Relaxed crystal structures

SiBr2F2 (Fdd2), relaxed in rev-vdW-DF2:
{"group": "Fdd2", "cell": {"a": 11.005, "b": 15.567, "c": 6.156}, "sites": [["Si", "8a", 0, 0, 0], ["Br", "16b", 0.0959, 0.2066, 0.4448], ["F", "16b", 0.0431, 0.0764, 0.8451]]}

SiBrF3 (Aem2), relaxed in rev-vdW-DF2:
{"group": "Aem2", "cell": {"a": 10.799, "b": 8.253, "c": 4.824}, "sites": [["Si", "4c", 0.1861, 0.25, 0], ["Br", "4c", 0.3672, 0.25, 0.2021], ["F", "4c", 0.0793, 0.25, 0.2246], ["F", "8d", 0.1722, 0.4048, 0.8082]]}

SiF3 (C2/m), relaxed in rev-vdW-DF2:
{"group": "C2/m", "cell": {"a": 5.056, "b": 8.651, "c": 6.381, "beta": 107.27}, "sites": [["Si", "4i", 0.0721, 0, 0.1915], ["F", "4i", 0.8082, 0, 0.2797], ["F", "8j", 0.2528, 0.1496, 0.2811]]}

Si2BrF7 (Cm), relaxed in rev-vdW-DF2:
{"group": "Cm", "cell": {"a": 4.856, "b": 8.201, "c": 9.739, "beta": 90.41}, "sites": [["Si", "2a", 0.0129, 0, 0.215], ["Br", "2a", 0.8048, 0, 0.4123], ["F", "2a", 0.7958, 0, 0.0926], ["F", "4b", 0.204, 0.1556, 0.2005], ["Si", "2a", 0.5114, 0, 0.8027], ["F", "2a", 0.3481, 0, 0.6618], ["F", "2a", 0.2997, 0, 0.9244], ["F", "4b", 0.7016, 0.156, 0.809]]}

Si2BrF7 (P1), relaxed in rev-vdW-DF2:
{"group": "P1", "cell": {"a": 4.805, "b": 4.798, "c": 9.56, "alpha": 82.01, "beta": 90.79, "gamma": 120.15}, "sites": [["Si", "1a", 0.9767, 0.9272, 0.2244], ["Br", "1a", 0.7335, 0.8509, 0.4284], ["F", "1a", 0.7775, 0.9725, 0.0986], ["F", "1a", 0.3259, 0.2408, 0.21], ["F", "1a", 0.0183, 0.6254, 0.2085], ["Si", "1a", 0.5382, 0.0756, 0.7974], ["F", "1a", 0.3868, 0.1195, 0.6542], ["F", "1a", 0.31, 0.0343, 0.9249], ["F", "1a", 0.8842, 0.3837, 0.8003], ["F", "1a", 0.5759, 0.7655, 0.8041]]}
